Relaxed structures: Pnma SrZnO2(001) on Fd-3m Si(111)

2 cells of SrZnO2(001) on 3 of Si(111), with [1-10] along [1-21]; the film is strained by −0.2% and −0.5% in the plane and +0.1% along its normal. The learned potential PET-MAD placed the film on the substrate, for up to three pairs of terminations. DFT then relaxed up to 6 Å on each side of the interface, with the rest of the substrate held and the rest of the film rigid, and the same atoms of each slab alone.

The interface (3 H, 32 O, 48 Si, 16 Sr and 16 Zn atoms), relaxed in r2SCAN+rVV10:
115
Lattice="0 6.6516 0 -5.7604 -3.3258 0 0 0 60.48" pbc="T T F"
H -3.829 0.006 6.58
H -5.749 3.332 6.58
H -1.909 3.332 6.58
Si -3.832 0.004 8.073
Si -5.752 3.33 8.073
Si -1.911 3.33 8.073
Si -5.753 1.111 8.83
Si -1.913 1.111 8.83
Si -3.833 4.437 8.83
Si -5.751 1.112 11.179
Si -1.911 1.112 11.179
Si -3.831 4.438 11.179
Si -5.751 -1.106 11.958
Si -3.831 2.22 11.958
Si -1.911 5.546 11.958
Si -1.92 -1.109 14.305
Si -3.84 2.217 14.305
Si 0 2.217 14.305
Si -3.84 0 15.089
Si 0 0 15.089
Si -1.92 3.326 15.089
Si -3.84 0 17.44
Si 0 0 17.44
Si -1.92 3.326 17.44
Si -3.84 -2.217 18.224
Si -1.92 1.109 18.224
Si 0 4.434 18.224
Si -3.84 -2.217 20.576
Si -1.92 1.109 20.576
Si 0 4.434 20.576
Si -1.92 -1.109 21.36
Si -3.84 2.217 21.36
Si 0 2.217 21.36
Si -1.92 -1.109 23.712
Si -3.84 2.217 23.712
Si 0 2.217 23.712
Si -3.84 0 24.495
Si 0 0 24.495
Si -1.92 3.326 24.495
Si -5.736 3.321 26.842
Si -1.945 3.342 26.842
Si -3.846 -0.034 26.854
Si -1.912 1.109 27.528
Si -0.006 4.42 27.588
Si -3.853 4.42 27.744
Si -1.877 1.099 29.834
Si -0.051 4.473 29.921
Si -3.816 -2.2 30.177
Si -3.803 2.077 30.682
Si -0.08 2.277 30.767
Si -1.863 -0.984 30.855
O -3.758 1.639 32.355
O -0.371 2.357 32.481
Zn -2.026 1.502 33.332
Zn -4.628 0.074 33.357
Sr -4.929 3.454 33.456
Sr -1.832 4.747 33.698
O -4.031 -1.29 34.699
O -1.23 0.326 34.72
O -5.465 1.179 34.848
O -2.64 2.784 34.866
Sr -0.44 2.38 36.147
Sr -3.31 0.702 36.165
Zn -3.361 4.055 36.175
Zn -0.438 5.75 36.181
O -2.059 5.18 37.149
O -4.974 3.579 37.173
O -4.911 0.148 38.086
O -2.031 1.811 38.086
Sr -3.661 -2.022 39.128
Sr -0.78 -0.359 39.128
Zn -3.63 1.253 39.103
Zn -0.749 2.916 39.103
O -4.36 2.506 40.395
O -1.48 4.169 40.395
O -2.919 0.013 40.541
O -0.039 1.676 40.541
Zn -5.069 -2.904 41.833
Zn -2.189 -1.241 41.833
Sr -5.1 0.474 41.809
Sr -2.22 2.137 41.809
O -3.469 4.301 42.851
O -0.589 5.964 42.851
O -3.509 1.025 43.752
O -0.629 2.688 43.752
Zn -4.79 -0.085 44.769
Zn -1.909 1.577 44.769
Sr -4.754 3.188 44.795
Sr -1.874 4.851 44.795
O -4.056 -1.339 46.055
O -1.176 0.324 46.055
O -5.496 1.152 46.214
O -2.616 2.815 46.214
Sr -3.314 0.693 47.476
Sr -0.433 2.356 47.476
Zn -3.349 4.072 47.499
Zn -0.469 5.735 47.499
O -4.95 3.522 48.517
O -2.07 5.185 48.517
O -4.905 0.123 49.398
O -2.025 1.785 49.398
Zn -3.661 1.291 50.376
Zn -0.781 2.954 50.376
Sr -3.706 -1.956 50.502
Sr -0.825 -0.293 50.502
O -4.391 2.557 51.626
O -1.511 4.22 51.626
O -2.994 0.132 51.937
O -0.113 1.795 51.937
Sr -5.202 0.636 52.998
Sr -2.322 2.299 52.998
Zn -5.125 -2.819 53.245
Zn -2.245 -1.156 53.245
O -3.455 4.263 53.957
O -0.575 5.926 53.957

The strained slab of Pnma SrZnO2(001) alone (32 O, 16 Sr and 16 Zn atoms), relaxed in r2SCAN+rVV10:
64
Lattice="0 6.6516 0 -5.7604 -3.3258 0 0 0 34.56" pbc="T T F"
O -3.543 1.108 6.625
O -0.662 2.77 6.626
Zn -4.741 -0.141 7.331
Zn -1.862 1.522 7.331
Sr -4.664 3.051 7.588
Sr -1.784 4.713 7.588
O -3.994 -1.436 8.637
O -1.114 0.227 8.637
O -5.476 1.131 8.96
O -2.595 2.793 8.96
Sr -3.28 0.654 10.091
Sr -0.4 2.316 10.089
Zn -3.325 4.056 10.211
Zn -0.445 5.719 10.212
O -4.97 3.578 11.181
O -2.09 5.242 11.181
O -4.922 0.171 12.064
O -2.042 1.834 12.064
Sr -3.672 -1.998 13.106
Sr -0.792 -0.336 13.106
Zn -3.641 1.276 13.081
Zn -0.76 2.939 13.081
O -4.371 2.529 14.373
O -1.491 4.192 14.373
O -2.93 0.036 14.52
O -0.05 1.699 14.52
Zn -5.081 -2.881 15.812
Zn -2.2 -1.218 15.812
Sr -5.112 0.498 15.787
Sr -2.231 2.161 15.787
O -3.48 4.324 16.829
O -0.6 5.987 16.829
O -3.521 1.049 17.73
O -0.64 2.712 17.73
Zn -4.801 -0.062 18.747
Zn -1.921 1.601 18.747
Sr -4.765 3.211 18.773
Sr -1.885 4.874 18.773
O -4.067 -1.316 20.034
O -1.187 0.347 20.034
O -5.508 1.175 20.192
O -2.627 2.838 20.192
Sr -3.325 0.716 21.455
Sr -0.445 2.379 21.455
Zn -3.36 4.096 21.478
Zn -0.48 5.758 21.478
O -4.962 3.546 22.496
O -2.082 5.209 22.496
O -4.916 0.146 23.376
O -2.036 1.809 23.376
Zn -3.672 1.315 24.355
Zn -0.792 2.978 24.355
Sr -3.717 -1.932 24.48
Sr -0.837 -0.269 24.48
O -4.402 2.58 25.605
O -1.522 4.243 25.605
O -3.005 0.156 25.916
O -0.124 1.818 25.916
Sr -5.213 0.66 26.976
Sr -2.333 2.323 26.976
Zn -5.136 -2.796 27.223
Zn -2.256 -1.133 27.223
O -3.466 4.287 27.935
O -0.586 5.95 27.935
